Relaxed structures: Fe6ZrGe4

Films of Fe6ZrGe4 with (0001) faces were cut to different thicknesses. Each has the bulk's composition, and bare surfaces. The in-plane lattice was held at the bulk's, and all atoms relaxed.

Fe6ZrGe4 (R-3m), spin-polarized, not the ground state, relaxed in PBEsol:
{"group": "R-3m", "cell": {"a": 4.958, "c": 19.724}, "sites": [["Fe", "18h", 0.0082, 0.5041, 0.1021], ["Ge", "6c", 0, 0, 0.1334], ["Ge", "6c", 0, 0, 0.332], ["Zr", "3a", 0, 0, 0]]}

Fe6ZrGe4 (R-3m), spin-polarized, not the ground state, relaxed in r2SCAN+rVV10:
{"group": "R-3m", "cell": {"a": 5.069, "c": 20.221}, "sites": [["Fe", "18h", 0.007, 0.5035, 0.1034], ["Ge", "6c", 0, 0, 0.1315], ["Ge", "6c", 0, 0, 0.333], ["Zr", "3a", 0, 0, 0]]}

The (0001) surface of Fe6ZrGe4 (R-3m), 6.6 Å film, spin-polarized, not the ground state, relaxed in r2SCAN:
11
Lattice="5.0867 0 0 -2.5433 4.4052 0 0 0 18.264" pbc="T T F"
Ge 2.543 1.468 6.345
Fe 0 1.468 7.055
Fe -1.272 3.671 7.055
Fe 1.272 3.671 7.055
Ge 0 0 9.132
Zr 2.543 1.468 9.132
Ge 0 2.937 9.132
Fe 0 1.468 11.209
Fe -1.272 3.671 11.209
Fe 1.272 3.671 11.209
Ge 2.543 1.468 11.919

The (0001) surface of Fe6ZrGe4 (R-3m), 6.6 Å film, spin-polarized, not the ground state, relaxed in PBEsol:
11
Lattice="4.9579 0 0 -2.4789 4.2936 0 0 0 18.264" pbc="T T F"
Ge 2.479 1.431 6.387
Fe 0 1.431 7.126
Fe -1.239 3.578 7.126
Fe 1.239 3.578 7.126
Ge 0 0 9.132
Zr 2.479 1.431 9.132
Ge 0 2.862 9.132
Fe 0 1.431 11.138
Fe -1.239 3.578 11.138
Fe 1.239 3.578 11.138
Ge 2.479 1.431 11.877

The (0001) surface of Fe6ZrGe4 (R-3m), 6.6 Å film, spin-polarized, not the ground state, relaxed in r2SCAN+rVV10:
11
Lattice="5.068 0 0 -2.534 4.389 0 0 0 18.264" pbc="T T F"
Ge 2.534 1.463 6.347
Fe 0 1.463 7.059
Fe -1.267 3.658 7.059
Fe 1.267 3.658 7.059
Ge 0 0 9.132
Zr 2.534 1.463 9.132
Ge 0 2.926 9.132
Fe 0 1.463 11.205
Fe -1.267 3.658 11.205
Fe 1.267 3.658 11.205
Ge 2.534 1.463 11.917

The (0001) surface of Fe6ZrGe4 (R-3m), 13.1 Å film, spin-polarized, not the ground state, relaxed in r2SCAN:
22
Lattice="5.0867 0 0 -2.5433 4.4052 0 0 0 24.8385" pbc="T T F"
Ge 2.543 1.468 6.213
Fe 0 1.469 6.995
Fe -1.271 3.671 6.995
Fe 1.271 3.671 6.995
Zr 2.543 1.468 9.007
Ge 0 0 9.068
Ge 0 2.937 9.08
Fe 0 1.435 11.173
Fe -1.301 3.688 11.173
Fe 1.301 3.688 11.173
Ge 2.543 1.468 11.673
Ge 0 2.937 13.165
Fe 1.243 0.717 13.665
Fe 3.844 0.717 13.665
Fe 2.543 2.97 13.665
Ge 0 0 15.77
Ge 2.543 1.468 15.758
Zr 0 2.937 15.832
Fe 1.272 0.735 17.843
Fe 3.814 0.735 17.843
Fe 2.543 2.936 17.843
Ge 0 2.937 18.625

The (0001) surface of Fe6ZrGe4 (R-3m), 13.1 Å film, spin-polarized, not the ground state, relaxed in PBEsol:
22
Lattice="4.9579 0 0 -2.4789 4.2936 0 0 0 24.8385" pbc="T T F"
Ge 2.479 1.431 6.356
Fe 0 1.437 7.13
Fe -1.234 3.575 7.13
Fe 1.234 3.575 7.13
Ge 0 0 9.127
Zr 2.479 1.431 9.084
Ge 0 2.862 9.149
Fe 0 1.402 11.157
Fe -1.265 3.593 11.157
Fe 1.265 3.593 11.157
Ge 2.479 1.431 11.735
Ge 0 2.862 13.104
Fe 1.214 0.701 13.681
Fe 3.744 0.701 13.681
Fe 2.479 2.892 13.681
Ge 0 0 15.711
Ge 2.479 1.431 15.69
Zr 0 2.862 15.754
Fe 1.244 0.719 17.708
Fe 3.713 0.719 17.708
Fe 2.479 2.857 17.708
Ge 0 2.862 18.482

The (0001) surface of Fe6ZrGe4 (R-3m), 13.1 Å film, spin-polarized, not the ground state, relaxed in r2SCAN+rVV10:
22
Lattice="5.068 0 0 -2.534 4.389 0 0 0 24.8385" pbc="T T F"
Ge 2.534 1.463 6.226
Fe 0 1.463 7.009
Fe -1.267 3.657 7.009
Fe 1.267 3.657 7.009
Zr 2.534 1.463 9.015
Ge 0 0 9.079
Ge 0 2.926 9.09
Fe 0 1.43 11.177
Fe -1.296 3.674 11.177
Fe 1.296 3.674 11.177
Ge 2.534 1.463 11.675
Ge 0 2.926 13.163
Fe 1.239 0.715 13.662
Fe 3.83 0.715 13.662
Fe 2.534 2.959 13.662
Ge 2.534 1.463 15.748
Ge 0 0 15.76
Zr 0 2.926 15.823
Fe 1.267 0.732 17.829
Fe 3.801 0.732 17.829
Fe 2.534 2.926 17.829
Ge 0 2.926 18.612

The (0001) surface of Fe6ZrGe4 (R-3m), 19.7 Å film, spin-polarized, not the ground state, relaxed in r2SCAN:
33
Lattice="5.0867 0 0 -2.5433 4.4052 0 0 0 31.4129" pbc="T T F"
Ge 2.543 1.468 6.133
Fe 0 1.468 6.908
Fe -1.272 3.671 6.908
Fe 1.272 3.671 6.908
Zr 2.543 1.468 8.925
Ge 0 0 8.979
Ge 0 2.937 8.986
Fe 0 1.435 11.078
Fe -1.301 3.688 11.078
Fe 1.301 3.688 11.078
Ge 2.543 1.468 11.597
Ge 0 2.937 13.052
Fe 1.244 0.718 13.606
Fe 3.842 0.718 13.606
Fe 2.543 2.968 13.606
Ge 0 0 15.717
Ge 2.543 1.468 15.696
Zr 0 2.937 15.706
Fe 1.299 0.75 17.807
Fe 3.788 0.75 17.807
Fe 2.543 2.905 17.807
Ge 0 2.937 18.361
Ge 0 0 19.816
Fe 2.543 0.034 20.335
Fe 1.301 2.186 20.335
Fe 3.786 2.186 20.335
Ge 2.543 1.468 22.434
Ge 0 2.937 22.427
Zr 0 0 22.488
Fe 2.543 0 24.505
Fe -1.272 2.202 24.505
Fe 1.272 2.202 24.505
Ge 0 0 25.28

The (0001) surface of Fe6ZrGe4 (R-3m), 19.7 Å film, spin-polarized, not the ground state, relaxed in PBEsol:
33
Lattice="4.9579 0 0 -2.4789 4.2936 0 0 0 31.4129" pbc="T T F"
Ge 2.479 1.431 6.352
Fe 0 1.438 7.127
Fe -1.233 3.574 7.127
Fe 1.233 3.574 7.127
Ge 0 0 9.119
Zr 2.479 1.431 9.083
Ge 0 2.862 9.145
Fe 0 1.399 11.147
Fe -1.268 3.594 11.147
Fe 1.268 3.594 11.147
Ge 2.479 1.431 11.734
Ge 0 2.862 13.073
Fe 1.213 0.701 13.689
Fe 3.744 0.701 13.689
Fe 2.479 2.892 13.689
Ge 0 0 15.727
Ge 2.479 1.431 15.686
Zr 0 2.862 15.706
Fe 1.265 0.731 17.724
Fe 3.692 0.731 17.724
Fe 2.479 2.832 17.724
Ge 0 2.862 18.34
Ge 0 0 19.679
Fe 2.479 0.033 20.266
Fe 1.268 2.131 20.266
Fe 3.69 2.131 20.266
Zr 0 0 22.33
Ge 2.479 1.431 22.294
Ge 0 2.862 22.268
Fe -1.233 2.15 24.286
Fe 1.233 2.15 24.286
Fe 0 4.286 24.286
Ge 0 0 25.061

The (0001) surface of Fe6ZrGe4 (R-3m), 19.7 Å film, spin-polarized, not the ground state, relaxed in r2SCAN+rVV10:
33
Lattice="5.068 0 0 -2.534 4.389 0 0 0 31.4129" pbc="T T F"
Ge 2.534 1.463 6.156
Fe 0 1.463 6.935
Fe -1.267 3.658 6.935
Fe 1.267 3.658 6.935
Zr 2.534 1.463 8.942
Ge 0 0 9.002
Ge 0 2.926 9.009
Fe 0 1.429 11.094
Fe -1.296 3.674 11.094
Fe 1.296 3.674 11.094
Ge 2.534 1.463 11.61
Ge 0 2.926 13.061
Fe 1.24 0.716 13.613
Fe 3.828 0.716 13.613
Fe 2.534 2.957 13.613
Ge 0 0 15.716
Ge 2.534 1.463 15.697
Zr 0 2.926 15.706
Fe 1.294 0.747 17.8
Fe 3.774 0.747 17.8
Fe 2.534 2.895 17.8
Ge 0 2.926 18.352
Ge 0 0 19.803
Fe 2.534 0.034 20.319
Fe 1.296 2.178 20.319
Fe 3.772 2.178 20.319
Ge 2.534 1.463 22.411
Ge 0 2.926 22.404
Zr 0 0 22.471
Fe 2.534 0 24.478
Fe -1.267 2.194 24.478
Fe 1.267 2.194 24.478
Ge 0 0 25.257
